Relaxed point defects in CuGaSTe (I212121)

Each is one defect in a periodic cell, named by the atoms that it adds and removes. Nearby atoms may have rearranged, and its site needn't be the most stable one. Unless it was free, the lattice is the bulk crystal's, which may come from another functional.

One Cu vacancy (Cu31Ga32S32Te32, charge -1), loosely relaxed in r2SCAN:
127
Lattice="0 -11.3052 -11.2623 0 11.3052 -11.2623 11.4254 0 -11.2623" pbc="T T T"
Te 9.982 -0.084 -28.201
Ga 11.424 1.412 -26.653
Ga 5.69 1.424 -26.606
Ga 11.409 7.08 -26.61
Cu 8.579 -1.396 -26.492
Cu 8.563 4.24 -26.448
S 10.042 -2.815 -25.35
S 7.098 0.002 -25.346
S 10.046 2.822 -25.339
Cu 8.572 -4.234 -24.23
Cu 8.568 1.416 -24.22
Ga 5.713 -1.405 -24.062
Ga 11.42 -1.406 -24.063
Te 9.976 -5.55 -22.522
Te 7.135 -2.935 -22.527
Te 4.284 0.099 -22.525
Te 9.997 0.106 -22.513
Te 7.135 2.715 -22.515
Te 10.014 5.758 -22.515
Ga 8.509 -7.024 -20.966
Ga 2.906 -1.454 -20.966
Ga 8.564 -1.422 -20.988
Ga 2.817 4.176 -21.024
Ga 8.573 4.237 -20.996
Ga 8.609 9.957 -21.027
Cu 11.401 -4.258 -20.831
Cu 5.707 -4.241 -20.84
Cu 5.712 1.393 -20.83
Cu 11.423 1.409 -20.825
Cu 5.712 7.063 -20.824
S 9.85 -8.396 -19.726
S 7.142 -5.612 -19.68
S 4.277 -2.863 -19.68
S 9.945 -2.829 -19.693
S 1.57 -0.079 -19.723
S 7.19 -0.005 -19.691
S 4.243 2.807 -19.703
S 9.954 2.826 -19.696
S 7.195 5.65 -19.699
S 9.965 8.495 -19.716
Cu 5.697 -7.055 -18.564
Cu 11.382 -7.069 -18.609
Cu 0.038 -1.401 -18.607
Cu 5.722 -1.417 -18.565
Cu 11.422 -1.413 -18.576
Cu 5.713 4.232 -18.592
Cu 11.424 4.246 -18.575
Ga 8.553 -9.824 -18.457
Ga 2.868 1.349 -18.455
Ga 2.862 -4.24 -18.401
Ga 8.558 -4.234 -18.403
Ga 8.573 1.412 -18.41
Ga 8.591 7.083 -18.443
Te 7.125 -8.36 -16.863
Te 4.271 -5.764 -16.856
Te 9.986 -5.76 -16.873
Te 1.433 -2.718 -16.872
Te 7.148 -2.714 -16.856
Te 4.296 -0.118 -16.862
Te 9.991 -0.111 -16.875
Te 1.433 2.912 -16.939
Te 7.148 2.934 -16.877
Te 4.273 5.542 -16.904
Te 9.988 5.551 -16.882
Te 7.148 8.591 -16.906
Ga 5.711 7.067 -15.381
Ga 0.012 -4.255 -15.345
Ga 5.712 -4.241 -15.343
Ga 5.732 1.402 -15.343
Ga 11.421 1.41 -15.339
Cu 2.845 -7.076 -15.167
Cu 2.86 -1.421 -15.185
Cu 8.573 -1.408 -15.168
Cu 2.839 4.217 -15.231
Cu 8.577 4.235 -15.186
Cu 2.841 9.893 -15.188
S 7.093 -5.652 -14.051
S 4.333 -2.827 -14.05
S 1.38 0.006 -14.076
S 4.324 2.826 -14.084
S 10.045 2.822 -14.054
S 1.382 5.644 -14.089
S 7.09 5.656 -14.083
S 4.331 8.479 -14.084
S 4.305 -8.486 -14.032
S 1.382 -5.663 -14.039
S 10.042 -2.816 -14.04
S 7.117 0.007 -14.032
Cu 2.854 1.418 -12.956
Cu 2.846 7.072 -12.968
Cu 2.782 -9.837 -12.88
Cu 2.857 -4.24 -12.932
Cu 8.565 -4.232 -12.933
Cu 8.635 1.364 -12.881
Ga 5.701 -7.064 -12.777
Ga 5.723 -1.413 -12.776
Ga 0.004 4.237 -12.801
Ga 5.709 4.234 -12.8
Ga 0.021 -7.099 -12.738
Ga 11.392 -1.37 -12.738
Te 1.403 -2.932 -11.252
Te 4.286 0.111 -11.252
Te 1.421 2.72 -11.251
Te 7.135 2.725 -11.263
Te 4.281 5.759 -11.266
Te 1.435 8.382 -11.264
Te 4.275 -5.559 -11.231
Te 7.147 -2.919 -11.229
Te 1.28 -8.683 -11.136
Te 10.137 0.208 -11.14
Ga 2.85 -1.415 -9.735
Ga 2.853 4.246 -9.724
Cu 5.709 1.428 -9.568
Cu 0.016 7.08 -9.569
S 1.457 -5.667 -8.455
S 4.23 -2.823 -8.437
S 1.469 0 -8.435
S 7.182 0.019 -8.444
S 4.233 2.833 -8.43
S 1.475 5.658 -8.429
Cu 5.71 -1.396 -7.332
Ga 2.832 -4.255 -7.183
Ga 2.848 1.418 -7.15
Te 1.431 -2.724 -5.622
Te 4.271 -0.106 -5.618
Te 1.425 2.935 -5.612
S 1.377 0.005 -2.79
